Relaxed structures from a DFT study of F on S's site in free-standing monolayer 1T-SnS2

They can include metastable forms and reference structures, such as a clean host or a free molecule. Learned potentials proposed many of the starting structures, and made any amorphous part.

A slab (FS71Sn36, charge +2, net moment 1 μB), relaxed in r2SCAN+rVV10:
108
Lattice="21.931 0 0 -10.9655 18.9928 0 0 0 19" pbc="T T F"
S 1.822 1.055 7.925
S 20.104 1.056 7.928
S -0.003 4.217 7.926
S 3.714 4.256 7.942
S 18.212 4.256 7.947
S 10.964 16.808 7.945
S 5.498 1.056 8.033
S 16.43 1.057 8.037
S -1.841 7.4 8.037
S 1.836 7.399 8.035
S -7.306 16.865 8.035
S 7.302 16.866 8.037
S 9.147 1.066 8.105
S 12.782 1.066 8.107
S 7.335 4.23 8.08
S 10.964 4.23 8.122
S 14.593 4.23 8.084
S 5.502 7.403 8.081
S 9.146 7.391 8.125
S 12.783 7.391 8.128
S 16.425 7.403 8.086
S 7.317 10.546 8.123
S 10.965 10.54 8.128
S 14.611 10.546 8.126
S -3.672 10.554 8.11
S -0.002 10.56 8.093
S 3.668 10.554 8.107
S -5.489 13.701 8.109
S -1.833 13.714 8.118
S 1.83 13.714 8.118
S 5.486 13.702 8.108
S 9.132 13.688 8.084
S 12.796 13.688 8.085
S -3.649 16.876 8.091
S -0.001 16.886 8.117
S 3.646 16.877 8.093
Sn 1.872 3.192 9.278
Sn 20.054 3.193 9.281
Sn 10.964 18.935 9.278
Sn 5.486 3.167 9.489
Sn 16.441 3.167 9.494
Sn -0.002 6.342 9.458
Sn 3.658 6.334 9.49
Sn 18.269 6.335 9.495
Sn -1.828 9.503 9.547
Sn 1.824 9.502 9.545
Sn -5.478 15.825 9.545
Sn 5.475 15.825 9.546
Sn 9.135 15.82 9.493
Sn 12.793 15.82 9.493
Sn -7.302 18.986 9.456
Sn -3.652 18.987 9.542
Sn 3.648 18.987 9.546
Sn 7.299 18.987 9.459
Sn 9.14 3.167 9.587
Sn 12.788 3.167 9.589
Sn 7.316 6.334 9.569
Sn 10.964 6.334 9.604
Sn 14.612 6.335 9.573
Sn 5.484 9.498 9.589
Sn 9.139 9.494 9.605
Sn 12.789 9.494 9.607
Sn 16.443 9.498 9.593
Sn -3.652 12.664 9.594
Sn -0.002 12.666 9.583
Sn 3.649 12.664 9.593
Sn 7.308 12.657 9.59
Sn 10.964 12.652 9.573
Sn 14.619 12.657 9.592
Sn -1.825 15.825 9.582
Sn 1.822 15.825 9.583
Sn -0.002 18.987 9.591
F -0.002 2.111 10.234
S 3.532 2.123 10.881
S 18.395 2.123 10.885
S -1.78 5.165 10.885
S 1.777 5.164 10.882
S -9.211 18.035 10.883
S 9.209 18.035 10.884
S 7.257 2.108 11.011
S 14.67 2.107 11.015
S 5.441 5.252 10.98
S 16.486 5.252 10.986
S -3.629 8.398 11.017
S -0.001 8.394 10.994
S 3.626 8.396 11.013
S -1.824 11.588 11.046
S 1.821 11.587 11.044
S -7.335 14.818 11.015
S -3.671 14.786 11.045
S 3.667 14.785 11.045
S 7.332 14.817 11.015
S 10.964 14.818 10.984
S -1.849 17.943 11.042
S 1.844 17.943 11.044
S -5.524 17.961 10.991
S 5.521 17.96 10.994
S 10.963 2.105 11.055
S 9.12 5.268 11.055
S 12.806 5.268 11.057
S 7.295 8.43 11.055
S 10.963 8.44 11.075
S 14.632 8.43 11.059
S -5.48 11.609 11.06
S 5.477 11.608 11.057
S 9.138 11.622 11.057
S 12.789 11.623 11.059
S -0.002 14.772 11.053

A slab (FS71Sn36, charge +1), relaxed in r2SCAN+rVV10:
108
Lattice="21.931 0 0 -10.9655 18.9928 0 0 0 19" pbc="T T F"
S -0.007 4.213 7.946
S 3.701 4.243 7.944
S 1.82 1.049 7.957
S 5.488 1.048 8.045
S 20.11 1.057 7.967
S 18.214 4.253 7.965
S -1.843 7.394 8.046
S 1.826 7.392 8.025
S 5.493 7.397 8.041
S 10.967 16.812 7.973
S 9.139 1.051 8.096
S 12.791 1.056 8.102
S 16.441 1.057 8.057
S 7.326 4.219 8.052
S 10.968 4.22 8.092
S 14.603 4.225 8.078
S 9.147 7.39 8.078
S 12.79 7.392 8.099
S 16.432 7.401 8.084
S 10.971 10.548 8.098
S -3.666 10.555 8.113
S -0.009 10.557 8.086
S 3.654 10.557 8.075
S 7.315 10.554 8.081
S 14.619 10.553 8.118
S -5.487 13.712 8.122
S -1.836 13.717 8.119
S 1.822 13.721 8.104
S 5.484 13.718 8.091
S 9.137 13.702 8.076
S 12.8 13.699 8.092
S -7.31 16.868 8.066
S -3.658 16.876 8.106
S -0.004 16.882 8.114
S 3.652 16.884 8.097
S 7.31 16.877 8.056
Sn 1.868 3.189 9.306
Sn 20.049 3.2 9.307
Sn 10.967 18.928 9.313
Sn 5.487 3.168 9.484
Sn 9.137 3.167 9.549
Sn 16.436 3.169 9.51
Sn -0.002 6.345 9.47
Sn 3.66 6.334 9.471
Sn 7.312 6.332 9.518
Sn 18.265 6.338 9.508
Sn 1.826 9.501 9.529
Sn 5.483 9.496 9.531
Sn 9.135 15.816 9.511
Sn 12.794 15.815 9.522
Sn -7.299 18.985 9.491
Sn 7.298 18.986 9.496
Sn 10.964 -0.001 9.575
Sn 12.788 3.167 9.563
Sn 10.963 6.33 9.559
Sn 14.613 6.333 9.555
Sn -1.83 9.501 9.553
Sn 9.136 9.494 9.553
Sn 12.79 9.495 9.578
Sn 16.443 9.497 9.58
Sn -3.656 12.662 9.591
Sn -0.002 12.663 9.573
Sn 3.652 12.662 9.557
Sn 7.309 12.657 9.553
Sn 10.963 12.654 9.557
Sn 14.618 12.658 9.587
Sn -5.48 15.824 9.573
Sn -1.828 15.826 9.586
Sn 1.825 15.826 9.576
Sn 5.477 15.825 9.553
Sn -3.653 18.99 9.554
Sn 3.65 18.99 9.558
F 0.021 2.127 10.268
S 3.543 2.129 10.896
S 18.39 2.127 10.908
S -1.781 5.174 10.899
S 1.784 5.177 10.885
S -9.208 18.031 10.914
S 9.207 18.029 10.911
S 7.267 2.118 10.997
S 10.959 2.114 11.031
S 14.656 2.112 11.013
S 5.448 5.261 10.953
S 9.118 5.274 11.01
S 12.797 5.272 11.028
S 16.478 5.257 10.988
S -3.635 8.404 11.016
S 0.005 8.404 10.986
S 3.637 8.404 10.978
S 7.295 8.429 11.001
S 10.955 8.437 11.03
S 14.624 8.429 11.04
S -1.822 11.592 11.041
S 1.83 11.59 11.021
S 5.48 11.599 11.015
S 9.133 11.612 11.023
S 12.783 11.614 11.043
S -7.334 14.805 11.031
S 0.002 14.769 11.047
S 3.663 14.773 11.03
S 7.327 14.8 11.008
S 10.96 14.806 10.994
S -1.839 17.946 11.04
S 1.835 17.941 11.038
S -5.514 17.96 11.008
S 5.511 17.953 11.005
S -5.484 11.603 11.056
S -3.663 14.779 11.052

A slab (FS71Sn36, net moment 1 μB), relaxed in r2SCAN+rVV10:
108
Lattice="21.931 0 0 -10.9655 18.9928 0 0 0 19" pbc="T T F"
S 1.808 1.064 7.957
S 20.118 1.064 7.957
S -0.003 4.199 7.957
S 3.707 4.251 7.97
S 18.22 4.251 7.972
S 10.963 16.819 7.972
S 5.499 1.062 8.052
S 9.132 1.059 8.099
S 12.796 1.059 8.1
S 16.428 1.062 8.054
S 7.323 4.215 8.074
S 10.964 4.221 8.099
S 14.604 4.215 8.075
S -1.845 7.397 8.052
S 1.841 7.397 8.051
S 5.484 7.401 8.074
S 9.146 7.392 8.094
S 12.781 7.391 8.094
S 16.444 7.4 8.075
S -3.659 10.545 8.099
S 3.655 10.545 8.099
S 10.964 10.539 8.094
S -0.002 10.553 8.095
S 7.309 10.551 8.1
S 14.618 10.55 8.099
S -5.491 13.718 8.099
S -1.823 13.72 8.107
S 1.819 13.72 8.108
S 5.487 13.718 8.1
S 9.124 13.707 8.076
S 12.803 13.707 8.075
S -7.31 16.862 8.052
S -3.655 16.881 8.095
S -0.002 16.874 8.108
S 3.652 16.881 8.097
S 7.305 16.862 8.054
Sn 1.873 3.192 9.321
Sn 20.054 3.191 9.322
Sn 10.963 18.937 9.321
Sn 5.487 3.166 9.509
Sn 16.44 3.167 9.511
Sn -0.002 6.337 9.492
Sn 3.658 6.335 9.509
Sn 7.311 6.332 9.548
Sn 14.616 6.332 9.548
Sn 18.27 6.334 9.511
Sn 10.964 12.658 9.549
Sn 9.134 15.821 9.511
Sn 12.793 15.821 9.511
Sn -7.306 18.989 9.492
Sn 7.302 18.988 9.494
Sn 10.963 -0.001 9.573
Sn 9.137 3.167 9.563
Sn 12.79 3.166 9.564
Sn 10.964 6.331 9.565
Sn -1.828 9.497 9.554
Sn 1.825 9.497 9.553
Sn 5.483 9.496 9.563
Sn 9.136 9.496 9.565
Sn 12.791 9.496 9.565
Sn 16.445 9.496 9.563
Sn -3.657 12.661 9.572
Sn -0.002 12.662 9.574
Sn 3.653 12.661 9.573
Sn 7.309 12.66 9.564
Sn 14.618 12.66 9.563
Sn -5.483 15.827 9.554
Sn -1.829 15.826 9.575
Sn 1.825 15.826 9.575
Sn 5.479 15.826 9.556
Sn -3.656 18.991 9.554
Sn 3.652 18.99 9.556
F -0.005 2.109 10.286
S 3.545 2.138 10.917
S 18.382 2.138 10.919
S -1.8 5.167 10.918
S 1.796 5.167 10.917
S -9.219 18.017 10.918
S 9.215 18.017 10.918
S 7.273 2.112 11.012
S 10.963 2.12 11.037
S 14.654 2.112 11.014
S 5.445 5.254 10.987
S 9.133 5.271 11.028
S 12.794 5.271 11.029
S 16.482 5.255 10.989
S -3.641 8.409 11.012
S -0.002 8.416 11.004
S 3.637 8.409 11.012
S 7.303 8.44 11.028
S 10.964 8.441 11.033
S 14.624 8.441 11.029
S -5.493 11.601 11.036
S -1.823 11.591 11.036
S 1.819 11.591 11.036
S 5.489 11.601 11.037
S 9.134 11.61 11.029
S 12.794 11.611 11.029
S -7.331 14.801 11.012
S -3.667 14.784 11.036
S -0.002 14.771 11.043
S 3.663 14.784 11.037
S 7.328 14.801 11.014
S 10.964 14.813 10.989
S -5.506 17.949 11.004
S -1.846 17.939 11.036
S 1.841 17.939 11.037
S 5.502 17.949 11.006

A slab (FS71Sn36, charge +1), relaxed in HSE06:
108
Lattice="21.9573 0 0 -10.9787 19.0156 0 0 0 19" pbc="T T F"
S 1.826 1.06 7.975
S 20.139 1.063 7.979
S 0 4.219 7.976
S 3.711 4.256 7.98
S 18.238 4.261 7.971
S 10.98 16.838 7.975
S 5.497 1.058 8.066
S 9.152 1.057 8.114
S 12.807 1.058 8.113
S 16.464 1.059 8.067
S 7.334 4.229 8.084
S 10.978 4.226 8.108
S 14.621 4.23 8.083
S -1.834 7.4 8.066
S 1.834 7.399 8.067
S 5.499 7.406 8.084
S 9.153 7.398 8.102
S 12.803 7.398 8.102
S 16.456 7.409 8.083
S -3.661 10.566 8.113
S 0.001 10.566 8.111
S 3.661 10.566 8.113
S 7.319 10.564 8.108
S 10.978 10.559 8.102
S 14.638 10.565 8.108
S -5.488 13.732 8.114
S -1.828 13.734 8.126
S 1.831 13.734 8.126
S 5.49 13.733 8.113
S 9.144 13.719 8.083
S 12.814 13.718 8.083
S -7.316 16.896 8.066
S -3.657 16.902 8.112
S 0.001 16.903 8.126
S 3.66 16.903 8.112
S 7.319 16.899 8.067
Sn 1.879 3.196 9.317
Sn 20.068 3.208 9.302
Sn 10.984 18.951 9.309
Sn 5.498 3.172 9.502
Sn 16.456 3.174 9.5
Sn 3.667 6.344 9.502
Sn 7.323 6.341 9.54
Sn 14.632 6.343 9.539
Sn 18.288 6.349 9.5
Sn 0 6.352 9.49
Sn 10.979 12.671 9.539
Sn 9.148 15.836 9.501
Sn 12.812 15.835 9.501
Sn -7.306 19.008 9.49
Sn 7.31 19.011 9.492
Sn 10.979 -0.001 9.572
Sn 14.635 -0.001 9.553
Sn 9.151 3.172 9.557
Sn 12.805 3.172 9.557
Sn 10.978 6.34 9.557
Sn -5.493 9.51 9.557
Sn -1.83 9.514 9.553
Sn 1.83 9.513 9.553
Sn 5.492 9.509 9.557
Sn 9.149 9.508 9.557
Sn 12.807 9.508 9.557
Sn -7.319 12.674 9.557
Sn -3.658 12.678 9.572
Sn 0.001 12.679 9.576
Sn 3.659 12.678 9.572
Sn 7.32 12.674 9.557
Sn -5.484 15.844 9.554
Sn -1.827 15.846 9.577
Sn 1.829 15.846 9.577
Sn 5.487 15.845 9.553
Sn -3.654 19.014 9.554
F 0.023 2.117 10.269
S 3.552 2.127 10.891
S 18.409 2.133 10.886
S -1.792 5.181 10.886
S 1.787 5.179 10.89
S -9.215 18.044 10.888
S 9.221 18.047 10.888
S 7.282 2.116 10.991
S 10.979 2.116 11.015
S 14.676 2.117 10.99
S 5.46 5.265 10.963
S 9.138 5.281 11.004
S 12.819 5.281 11.003
S 16.497 5.266 10.96
S -3.645 8.419 10.99
S -0.001 8.417 10.985
S 3.644 8.418 10.991
S 7.312 8.443 11.004
S 14.644 8.443 11.004
S 10.978 8.452 11.009
S -5.492 11.62 11.015
S -1.829 11.61 11.019
S 1.83 11.61 11.019
S 5.492 11.62 11.015
S 9.153 11.631 11.004
S 12.804 11.631 11.004
S -7.34 14.82 10.991
S -3.668 14.796 11.02
S 0.001 14.79 11.029
S 3.67 14.797 11.019
S 7.342 14.822 10.99
S 10.979 14.824 10.961
S -5.518 17.976 10.985
S -1.838 17.965 11.02
S 1.841 17.966 11.02
S 5.521 17.978 10.986

A slab (FS71Sn36, net moment 1 μB), relaxed in HSE06:
108
Lattice="21.9573 0 0 -10.9787 19.0156 0 0 0 19" pbc="T T F"
S 1.812 1.067 7.964
S 20.145 1.069 7.969
S -0.002 4.204 7.973
S 3.715 4.257 7.972
S 18.236 4.261 7.986
S 10.978 16.841 7.978
S 5.51 1.061 8.059
S 9.149 1.058 8.115
S 12.813 1.061 8.126
S 16.446 1.065 8.074
S 7.337 4.218 8.078
S 10.983 4.225 8.116
S 14.621 4.221 8.1
S -1.846 7.405 8.074
S 1.84 7.409 8.067
S 5.493 7.411 8.075
S 9.163 7.399 8.098
S 12.802 7.399 8.111
S 16.464 7.41 8.097
S -3.661 10.557 8.117
S 0 10.567 8.116
S 3.657 10.56 8.112
S 7.32 10.564 8.102
S 10.982 10.552 8.1
S 14.64 10.563 8.115
S -5.493 13.734 8.115
S -1.821 13.738 8.128
S 1.822 13.74 8.13
S 5.492 13.737 8.112
S 9.137 13.725 8.08
S 12.824 13.723 8.082
S -7.314 16.883 8.062
S -3.654 16.899 8.112
S 0.002 16.896 8.134
S 3.655 16.904 8.119
S 7.314 16.885 8.066
Sn 1.883 3.198 9.312
Sn 20.071 3.201 9.312
Sn 10.98 18.961 9.315
Sn 5.497 3.17 9.497
Sn 16.459 3.171 9.518
Sn 0.001 6.344 9.501
Sn 3.666 6.344 9.495
Sn 7.322 6.34 9.534
Sn 18.292 6.344 9.517
Sn 10.979 12.675 9.536
Sn -9.146 15.841 9.502
Sn 9.148 15.841 9.503
Sn -7.312 19.012 9.487
Sn 7.313 19.013 9.494
Sn 10.978 0 9.583
Sn 14.637 -0.001 9.564
Sn 9.15 3.171 9.558
Sn 12.806 3.171 9.574
Sn 10.979 6.339 9.562
Sn 14.635 6.341 9.557
Sn -5.491 9.509 9.567
Sn -1.829 9.509 9.557
Sn 1.829 9.509 9.557
Sn 5.492 9.507 9.551
Sn 9.15 9.508 9.552
Sn 12.808 9.508 9.563
Sn -7.32 12.676 9.561
Sn -3.659 12.677 9.574
Sn 0 12.678 9.58
Sn 3.659 12.677 9.573
Sn 7.32 12.675 9.553
Sn -5.487 15.846 9.552
Sn -1.829 15.846 9.582
Sn 1.829 15.846 9.586
Sn 5.488 15.846 9.555
Sn -3.658 19.014 9.55
F 0.008 2.099 10.279
S 3.558 2.145 10.893
S 18.406 2.144 10.901
S -1.805 5.17 10.904
S 1.812 5.173 10.896
S -9.228 18.035 10.894
S 9.232 18.033 10.896
S 7.283 2.117 10.988
S 10.974 2.126 11.027
S 14.672 2.115 11.007
S 5.454 5.262 10.957
S 9.143 5.28 11.005
S 12.807 5.281 11.019
S 16.504 5.262 10.98
S -3.644 8.422 11.001
S 0.001 8.429 10.994
S 3.649 8.417 10.988
S 7.315 8.451 10.999
S 10.975 8.453 11.01
S 14.641 8.454 11.017
S -5.499 11.617 11.023
S -1.824 11.606 11.023
S 1.826 11.605 11.024
S 5.502 11.613 11.013
S 9.147 11.625 11
S 12.808 11.627 11.007
S -7.34 14.82 10.992
S -3.671 14.802 11.023
S -0.001 14.789 11.036
S 3.673 14.801 11.025
S 7.341 14.816 10.99
S 10.979 14.83 10.962
S -5.509 17.971 10.984
S -1.849 17.963 11.025
S 1.846 17.962 11.032
S 5.512 17.969 10.993

A slab (FS71Sn36, charge -1), relaxed in r2SCAN+rVV10:
108
Lattice="21.931 0 0 -10.9655 18.9928 0 0 0 19" pbc="T T F"
S -0.003 4.258 7.814
S 3.721 4.254 7.896
S 18.207 4.253 7.913
S -1.848 7.426 7.906
S 1.844 7.427 7.901
S 5.466 1.044 8.043
S 1.853 1.061 8.044
S 9.144 1.058 8.038
S 12.794 1.058 8.05
S 7.32 4.213 8.01
S 10.969 4.215 8.037
S 14.615 4.212 8.027
S 5.511 7.411 7.964
S 9.146 7.392 8.015
S 12.789 7.39 8.021
S 16.421 7.408 7.975
S -3.665 10.569 7.981
S 0 10.576 7.964
S 3.665 10.572 7.981
S 7.321 10.564 8.019
S 10.966 10.566 8.047
S 14.611 10.561 8.02
S -5.481 13.726 8.025
S -1.828 13.729 8.009
S 1.831 13.731 8.015
S 5.481 13.73 8.036
S -3.656 16.872 8.026
S 0.003 16.889 8.029
S 3.659 16.874 8.043
S 16.465 1.045 8.065
S 20.071 1.061 8.054
S 9.152 13.745 8.099
S 12.777 13.743 8.094
S -7.327 16.867 8.074
S 7.324 16.869 8.09
S 10.963 16.93 8.256
Sn -1.844 3.208 9.266
Sn 1.846 3.209 9.254
Sn 0 6.347 9.315
Sn -3.659 6.341 9.394
Sn 3.659 6.341 9.381
Sn -1.828 9.506 9.415
Sn 1.828 9.506 9.413
Sn 7.303 -0.001 9.495
Sn 10.966 0 9.507
Sn 14.629 -0.001 9.516
Sn 5.465 3.157 9.465
Sn 9.131 3.166 9.499
Sn 12.8 3.166 9.511
Sn 16.468 3.158 9.488
Sn 7.309 6.328 9.458
Sn 10.966 6.33 9.491
Sn 14.623 6.329 9.473
Sn -5.481 9.499 9.458
Sn 5.481 9.499 9.453
Sn 9.14 9.498 9.493
Sn 12.792 9.498 9.496
Sn -7.306 12.659 9.504
Sn -3.659 12.67 9.471
Sn 0 12.671 9.463
Sn 3.659 12.67 9.477
Sn 7.306 12.659 9.51
Sn -5.494 15.837 9.509
Sn -1.832 15.834 9.487
Sn 1.832 15.834 9.496
Sn 5.494 15.837 9.527
Sn -7.348 18.989 9.542
Sn 10.966 12.67 9.555
Sn -9.13 15.83 9.619
Sn 9.131 15.83 9.627
Sn 7.348 18.989 9.561
Sn 0 0.007 9.884
F -0.003 2.724 10.378
S 1.796 5.249 10.779
S -1.792 5.252 10.788
S 0.001 8.418 10.847
S 3.557 2.189 10.912
S 18.378 2.191 10.93
S 5.458 5.287 10.896
S 9.127 5.283 10.949
S 16.474 5.29 10.914
S -3.632 8.423 10.888
S 3.634 8.419 10.881
S 7.295 8.429 10.931
S 14.636 8.433 10.939
S -5.455 11.572 10.944
S -1.824 11.59 10.915
S 1.823 11.588 10.916
S 5.456 11.568 10.947
S -0.003 14.768 10.947
S 7.289 2.135 10.957
S 10.962 2.117 10.971
S 14.639 2.136 10.976
S 12.8 5.284 10.959
S 10.965 8.431 10.958
S 9.129 11.57 10.985
S 12.804 11.572 10.984
S -7.263 14.709 10.999
S 7.266 14.706 11.011
S -3.645 14.766 10.954
S 3.643 14.763 10.966
S -1.818 17.939 10.962
S 1.812 17.939 10.972
S -5.448 17.955 10.97
S 5.448 17.954 10.991
S 10.968 14.724 11.073
S -8.86 17.779 11.175
S 8.867 17.778 11.186

A slab (FS71Sn36, charge -1, net moment 2 μB), relaxed in r2SCAN+rVV10:
108
Lattice="21.931 0 0 -10.9655 18.9928 0 0 0 19" pbc="T T F"
S 1.804 1.072 7.97
S 16.435 1.061 8.047
S 20.099 1.069 7.951
S -0.012 4.213 7.959
S 18.242 4.247 7.979
S 3.731 4.262 7.963
S 10.973 16.824 7.977
S 5.489 1.076 8.056
S 9.139 1.06 8.099
S 12.789 1.069 8.097
S 7.323 4.228 8.075
S 10.976 4.224 8.099
S 14.601 4.227 8.075
S -1.831 7.398 8.053
S 1.839 7.412 8.053
S 5.501 7.407 8.073
S 9.148 7.404 8.097
S 12.795 7.394 8.097
S 16.442 7.41 8.079
S -3.664 10.557 8.105
S 0.009 10.557 8.097
S 3.652 10.557 8.101
S 7.323 10.554 8.102
S 10.963 10.55 8.1
S 14.63 10.554 8.106
S -5.482 13.723 8.106
S -1.83 13.732 8.112
S 1.828 13.721 8.108
S 5.482 13.725 8.101
S 9.136 13.705 8.077
S 12.799 13.719 8.083
S -7.322 16.88 8.061
S -3.648 16.885 8.1
S -0.01 16.885 8.109
S 3.659 16.88 8.093
S 7.297 16.868 8.051
Sn 1.893 3.222 9.306
Sn 20.07 3.182 9.347
Sn 10.947 18.944 9.328
Sn 3.654 0.009 9.505
Sn 18.264 -0.001 9.49
Sn 5.496 3.176 9.513
Sn 16.448 3.172 9.511
Sn -3.654 6.334 9.516
Sn 0.002 6.343 9.495
Sn 3.666 6.351 9.511
Sn -9.139 15.83 9.521
Sn 9.133 15.824 9.514
Sn 7.308 0.006 9.56
Sn 10.964 0.005 9.574
Sn 14.618 0.003 9.552
Sn 9.143 3.174 9.566
Sn 12.796 3.172 9.563
Sn 7.318 6.341 9.551
Sn 10.97 6.337 9.569
Sn 14.623 6.337 9.552
Sn -5.481 9.5 9.57
Sn -1.825 9.502 9.559
Sn 1.828 9.505 9.557
Sn 5.489 9.505 9.567
Sn 9.143 9.503 9.572
Sn 12.797 9.502 9.573
Sn -7.31 12.667 9.573
Sn -3.655 12.669 9.58
Sn -0.001 12.668 9.579
Sn 3.655 12.667 9.576
Sn 7.312 12.666 9.568
Sn 10.967 12.665 9.557
Sn -5.484 15.837 9.564
Sn -1.829 15.834 9.58
Sn 1.826 15.832 9.576
Sn 5.479 15.831 9.555
F -0.104 2.127 10.309
S 18.385 2.129 10.925
S 3.559 2.153 10.92
S -1.782 5.168 10.927
S 1.799 5.192 10.922
S -9.219 18.022 10.927
S 9.193 18.019 10.927
S 7.268 2.126 11.019
S 10.977 2.121 11.039
S 14.648 2.121 11.014
S 5.458 5.26 10.989
S 9.131 5.283 11.034
S 12.806 5.272 11.032
S 16.477 5.264 10.996
S -3.645 8.418 11.02
S 0.011 8.418 11.009
S 3.636 8.423 11.019
S 7.316 8.443 11.035
S 14.636 8.441 11.036
S 10.961 8.45 11.041
S -5.482 11.602 11.046
S -1.829 11.603 11.045
S 1.829 11.594 11.042
S 5.485 11.614 11.045
S 9.143 11.613 11.037
S 12.789 11.621 11.04
S -7.341 14.815 11.025
S -3.658 14.788 11.045
S -0.008 14.783 11.049
S 3.67 14.786 11.04
S 7.319 14.809 11.019
S 10.97 14.815 10.997
S -1.838 17.943 11.041
S 1.834 17.95 11.039
S 5.507 17.948 11.005
S -5.517 17.967 11.017

A slab (FS71Sn36, charge -1), relaxed in HSE06:
108
Lattice="21.9573 0 0 -10.9787 19.0156 0 0 0 19" pbc="T T F"
S 0.002 4.253 7.78
S -1.853 7.426 7.847
S 3.736 4.252 7.888
S 18.224 4.252 7.874
S 1.856 7.425 7.853
S 5.526 7.415 7.948
S 16.431 7.417 7.935
S -3.679 10.583 7.93
S 0.001 10.586 7.896
S 3.68 10.58 7.934
S 16.487 1.04 8.042
S 9.145 1.064 8.021
S 12.807 1.063 8.012
S 7.328 4.219 8.013
S 10.976 4.228 8.026
S 14.626 4.22 7.998
S 9.159 7.405 8.02
S 12.795 7.406 8.014
S 7.342 10.58 8.014
S 14.615 10.583 8.011
S -5.502 13.748 8.014
S -1.838 13.747 7.954
S 1.837 13.745 7.952
S 5.502 13.745 8.008
S -3.672 16.899 8.01
S -0.002 16.913 7.979
S 3.67 16.897 7.998
S 1.853 1.044 8.091
S 5.47 1.042 8.06
S 20.11 1.044 8.081
S 10.978 10.591 8.066
S 9.172 13.772 8.13
S 12.786 13.773 8.133
S -7.345 16.89 8.108
S 7.346 16.888 8.096
S 10.98 16.976 8.351
Sn -1.854 3.211 9.221
Sn 1.855 3.211 9.23
Sn 0 6.348 9.245
Sn 3.667 6.348 9.339
Sn 18.29 6.348 9.326
Sn -1.831 9.515 9.332
Sn 1.83 9.515 9.336
Sn 16.481 3.158 9.442
Sn 7.32 6.336 9.443
Sn 14.637 6.336 9.43
Sn -5.489 9.511 9.406
Sn 5.489 9.51 9.413
Sn -3.664 12.684 9.411
Sn 0 12.684 9.378
Sn 3.663 12.684 9.409
Sn -1.833 15.853 9.427
Sn 1.833 15.853 9.421
Sn 7.316 -0.001 9.474
Sn 10.979 -0.001 9.453
Sn 14.642 -0.001 9.458
Sn 5.476 3.159 9.46
Sn 9.144 3.171 9.479
Sn 12.813 3.171 9.469
Sn 10.979 6.339 9.474
Sn 9.151 9.512 9.487
Sn 12.806 9.512 9.484
Sn -7.314 12.675 9.493
Sn 7.314 12.675 9.492
Sn -5.5 15.857 9.499
Sn 5.5 15.857 9.487
Sn 10.979 12.69 9.575
Sn -7.357 19.011 9.567
Sn 7.358 19.011 9.552
Sn -9.138 15.855 9.667
Sn 9.138 15.855 9.661
Sn 0 0.024 10.03
F -0.001 2.779 10.351
S -1.804 5.27 10.708
S 1.8 5.271 10.716
S 16.496 5.301 10.843
S -3.63 8.431 10.802
S -0.001 8.429 10.752
S 3.628 8.433 10.811
S -1.817 11.6 10.821
S 1.817 11.601 10.821
S 7.312 2.134 10.927
S 10.981 2.114 10.917
S 14.648 2.134 10.911
S 3.578 2.206 10.899
S 18.378 2.205 10.883
S 5.461 5.303 10.859
S 9.142 5.29 10.919
S 12.819 5.289 10.91
S 7.295 8.441 10.896
S 10.98 8.437 10.933
S 14.664 8.439 10.887
S -5.448 11.578 10.886
S 5.447 11.581 10.887
S -3.632 14.774 10.893
S 0.001 14.777 10.855
S 3.633 14.776 10.886
S -1.808 17.953 10.9
S 1.812 17.954 10.893
S 5.423 17.975 10.934
S 9.127 11.581 10.968
S 12.83 11.58 10.968
S -7.246 14.706 10.99
S 7.244 14.708 10.983
S -5.423 17.974 10.95
S 10.977 14.73 11.094
S -8.81 17.778 11.22
S 8.806 17.779 11.21
